Relaxed structures from a DFT study of these cases:
- MoOCl4 adsorbed on a full inhibitor layer of ethanol (bound by EtOH → C2H5O* + ½ H2; 6.7 per nm²) on bare W(110)
- the reaction MoOCl4 → MoOCl3* + Cl* at a full inhibitor layer of ethanol (bound by EtOH → C2H5O* + ½ H2; 6.7 per nm²) on bare W(110)
- the reaction [C2H5O]* + MoOCl4 → Cl* + [C2H5O]MoOCl3 at a full inhibitor layer of ethanol (bound by EtOH → C2H5O* + ½ H2; 6.7 per nm²) on bare W(110)
- MoOCl4 adsorbed on a full inhibitor layer of ethanol (bound by EtOH → C2H5O* + ½ H2; 6.7 per nm²), less one molecule per cell, on bare W(110)

They can include metastable forms and reference structures, such as a clean host or a free molecule. Learned potentials proposed many of the starting structures, and made any amorphous part.

A slab (C18H45O9W84), relaxed in r2SCAN+rVV10 with the first 42 atoms held:
156
Lattice="12.9382 0 0 -5.9863 11.47 0 0 0 25" pbc="T T F"
W 3.862 0.273 6
W 11.586 0.819 6
W 6.373 1.365 6
W 1.159 1.912 6
W 8.883 2.458 6
W 3.669 3.004 6
W -1.545 3.55 6
W 6.179 4.096 6
W 0.965 4.643 6
W 8.69 5.189 6
W 3.476 5.735 6
W -1.738 6.281 6
W 5.986 6.827 6
W 0.772 7.374 6
W 8.497 7.92 6
W 3.283 8.466 6
W -1.931 9.012 6
W 5.793 9.558 6
W 0.579 10.104 6
W -4.635 10.651 6
W 3.09 11.197 6
W 0 0 8.235
W 7.724 0.546 8.235
W 2.51 1.092 8.235
W 10.235 1.639 8.235
W 5.021 2.185 8.235
W -0.193 2.731 8.235
W 7.531 3.277 8.235
W 2.317 3.823 8.235
W 10.042 4.37 8.235
W 4.828 4.916 8.235
W -0.386 5.462 8.235
W 7.338 6.008 8.235
W 2.124 6.554 8.235
W -3.09 7.101 8.235
W 4.635 7.647 8.235
W -0.579 8.193 8.235
W 7.145 8.739 8.235
W 1.931 9.285 8.235
W -3.283 9.832 8.235
W 4.441 10.378 8.235
W -0.772 10.924 8.235
W 0.793 7.387 10.448
W 3.864 0.279 10.468
W 11.577 0.827 10.493
W 6.363 1.357 10.477
W 1.158 1.926 10.487
W 8.877 2.474 10.45
W 3.673 3.016 10.484
W -1.55 3.543 10.452
W 6.186 4.102 10.468
W 0.972 4.636 10.47
W 8.705 5.193 10.451
W 3.483 5.735 10.486
W -1.732 6.301 10.469
W 5.99 6.828 10.477
W 8.52 7.925 10.48
W 3.294 8.488 10.476
W -1.908 9.043 10.517
W 5.776 9.566 10.512
W 0.576 10.095 10.493
W -4.636 10.664 10.453
W 3.082 11.2 10.472
W -0.398 5.511 12.549
W 7.755 0.545 12.586
W 2.511 1.067 12.581
W 10.275 1.687 12.641
W 5.041 2.297 12.645
W 7.537 3.258 12.602
W 10.044 4.37 12.604
W 4.831 4.933 12.646
W 2.173 6.551 12.555
W -3.1 7.057 12.643
W 7.207 8.735 12.554
W 0.086 0.083 12.716
W -0.155 2.752 12.669
W 7.39 6.07 12.655
W -0.533 8.162 12.711
W 1.891 9.323 12.684
W -3.242 9.942 12.697
W 4.405 10.318 12.732
W 2.337 3.904 12.799
W 4.647 7.693 12.766
W -0.742 11.034 12.832
O 11.181 0.311 14.069
O 3.332 2.258 14.106
O 5.755 6.135 14.104
O -2.315 8.454 14.067
O -5.044 9.959 14.133
O 0.824 3.47 14.372
O 0.691 8.715 14.421
O 4.82 9.023 14.454
H 0.071 5.366 14.722
O -0.686 11.219 14.757
H 1.744 7.037 15.033
C 0.181 4.389 15.243
H 3.365 0.665 15.373
C 3.027 1.702 15.411
H 0.033 7.04 15.39
C 0.912 7.682 15.376
H 3.367 7.952 15.411
H 1.229 10.928 15.423
C 10.926 0.378 15.484
H 6.624 1.122 15.495
H 1.942 1.734 15.512
H -0.824 4.028 15.457
H 6.715 5.002 15.504
C 6.031 5.858 15.491
C -2.199 8.492 15.51
C 7.646 9.56 15.497
H 3.197 9.69 15.524
H 9.854 0.198 15.618
C 3.926 8.874 15.564
H 6.582 9.349 15.559
C 6.331 0.071 15.659
H 10.698 2.504 15.658
H 4.225 4.785 15.651
H 8.175 8.618 15.658
H -1.182 8.812 15.724
H -1.904 6.365 15.755
H -0.574 1.926 15.859
H 6.559 6.731 15.889
H -3.572 6.872 15.92
H -2.853 9.284 15.866
H 5.498 11.037 15.939
C 11.317 1.705 16.073
C -2.541 7.164 16.139
C 4.762 5.536 16.229
H 0.588 0.086 16.311
H 1.939 5.049 16.299
H 4.112 6.399 16.342
H 4.775 2.515 16.377
C 3.698 2.436 16.539
C 0.96 4.617 16.514
C -4.889 10.611 16.504
H -3.816 10.807 16.498
H 3.288 3.43 16.671
C 1.156 8.184 16.793
H 1.692 9.13 16.809
C 4.604 8.829 16.926
H 1.097 3.674 17.046
H 5.393 8.079 16.963
C -0.084 11.325 17.098
H 11.175 1.672 17.157
H 4.989 5.131 17.218
H 0.41 5.299 17.167
H -2.414 7.232 17.224
H 5.03 9.784 17.233
H 1.737 7.445 17.349
H 0.215 8.327 17.326
H -0.426 10.304 17.256
H 5.096 0.529 17.378
H 3.521 1.883 17.465
H -5.168 10.265 17.504
H 3.857 8.555 17.674
H 6.746 0.039 17.769

A slab (C18Cl4H45MoO10W84), relaxed in r2SCAN+rVV10 with the first 42 atoms held:
162
Lattice="12.9382 0 0 -5.9863 11.47 0 0 0 27.5" pbc="T T F"
W 3.862 0.273 6
W 11.586 0.819 6
W 6.373 1.365 6
W 1.159 1.912 6
W 8.883 2.458 6
W 3.669 3.004 6
W -1.545 3.55 6
W 6.179 4.096 6
W 0.965 4.643 6
W 8.69 5.189 6
W 3.476 5.735 6
W -1.738 6.281 6
W 5.986 6.827 6
W 0.772 7.374 6
W 8.497 7.92 6
W 3.283 8.466 6
W -1.931 9.012 6
W 5.793 9.558 6
W 0.579 10.104 6
W -4.635 10.651 6
W 3.09 11.197 6
W 0 0 8.235
W 7.724 0.546 8.235
W 2.51 1.092 8.235
W 10.235 1.639 8.235
W 5.021 2.185 8.235
W -0.193 2.731 8.235
W 7.531 3.277 8.235
W 2.317 3.823 8.235
W 10.042 4.37 8.235
W 4.828 4.916 8.235
W -0.386 5.462 8.235
W 7.338 6.008 8.235
W 2.124 6.554 8.235
W -3.09 7.101 8.235
W 4.635 7.647 8.235
W -0.579 8.193 8.235
W 7.145 8.739 8.235
W 1.931 9.285 8.235
W -3.283 9.832 8.235
W 4.441 10.378 8.235
W -0.772 10.924 8.235
W 6.152 4.115 10.43
W 8.68 5.186 10.443
W 0.794 7.393 10.445
W -4.615 10.658 10.443
W 3.878 0.282 10.482
W 11.599 0.813 10.478
W 6.358 1.36 10.5
W 1.162 1.927 10.491
W 8.884 2.462 10.452
W 3.66 3.012 10.477
W -1.538 3.528 10.473
W 0.967 4.635 10.472
W 3.473 5.746 10.469
W -1.738 6.295 10.476
W 5.976 6.845 10.459
W 8.527 7.915 10.497
W 3.289 8.497 10.465
W -1.903 9.035 10.537
W 5.786 9.562 10.505
W 0.581 10.115 10.514
W 3.086 11.201 10.481
W -0.331 5.571 12.546
W 2.496 1.075 12.574
W 7.445 3.306 12.561
W 10.083 4.33 12.65
W 4.791 4.958 12.557
W 2.18 6.562 12.554
W 7.215 8.75 12.554
W 0.103 0.063 12.698
W 7.784 0.534 12.695
W 10.26 1.609 12.657
W 4.997 2.257 12.702
W -0.16 2.757 12.723
W 7.357 6.086 12.663
W -3.057 7.036 12.673
W 4.64 7.68 12.75
W -0.531 8.156 12.726
W 1.9 9.315 12.669
W -3.268 9.948 12.713
W 4.465 10.314 12.699
W 2.326 3.908 12.807
W -0.773 11.058 12.929
O 11.338 0.263 14.039
O 11.001 2.971 13.974
O 3.243 2.288 14.134
O 5.646 6.164 14.07
O -2.285 8.448 14.08
O -4.973 9.876 14.199
O 0.811 3.596 14.362
O 0.717 8.768 14.406
O 4.839 9.012 14.427
Mo 8.864 2.929 14.611
H -0.052 5.455 14.716
Cl 8.924 5.637 14.653
O -0.928 11.104 14.826
Cl 6.318 3.032 14.901
Cl 8.318 0.638 15.143
H 1.753 7.105 15.076
C 0.107 4.476 15.235
H 3.192 0.695 15.397
C 2.86 1.732 15.423
H 1.774 1.756 15.443
H -0.874 4.049 15.438
H 0.046 7.132 15.436
C 0.929 7.766 15.401
H 3.327 8.059 15.409
H 8.349 8.291 15.446
C 11.456 0.17 15.49
C 5.805 6.09 15.509
C -2.09 8.644 15.51
H 6.715 8.931 15.497
C 3.927 8.954 15.539
C 7.766 9.213 15.476
H 3.246 9.805 15.453
H -1.075 9.004 15.595
H 6.066 10.755 15.648
H 0.016 1.706 15.653
H 4.16 4.778 15.655
H 6.589 5.366 15.717
H 6.155 7.071 15.82
H -2.734 9.472 15.782
H 4.469 11.464 15.867
H -1.847 6.542 16.018
H 3.758 6.421 16.147
C -0.375 11.309 16.114
H 5.922 0.881 16.17
C 12.06 1.366 16.171
C 4.533 5.659 16.175
H 0.528 10.705 16.186
H 11.356 2.189 16.262
H 1.817 5.185 16.351
C -2.297 7.452 16.416
H -4.503 11.071 16.352
C 0.838 4.736 16.524
C 3.412 2.462 16.62
H 3.096 3.497 16.629
H -3.339 7.229 16.632
H 4.497 2.422 16.679
C -4.82 10.081 16.681
C 1.173 8.321 16.793
H 1.825 9.19 16.782
C 4.558 8.944 16.926
Cl 9.189 3.425 16.989
H 0.963 3.8 17.071
H 0.243 5.406 17.148
H 5.283 8.146 17.061
H 12.341 1.06 17.183
H 4.731 5.394 17.217
H 5.031 9.887 17.191
H -2.269 11.417 17.214
H 0.24 8.617 17.272
H -4.02 9.646 17.281
H 7.259 10.213 17.339
C -1.27 11.001 17.308
H 1.633 7.55 17.416
H -1.806 7.674 17.368
H 3.001 1.992 17.518
H -1.368 9.939 17.522
H 3.765 8.772 17.656
H -0.804 11.464 18.182
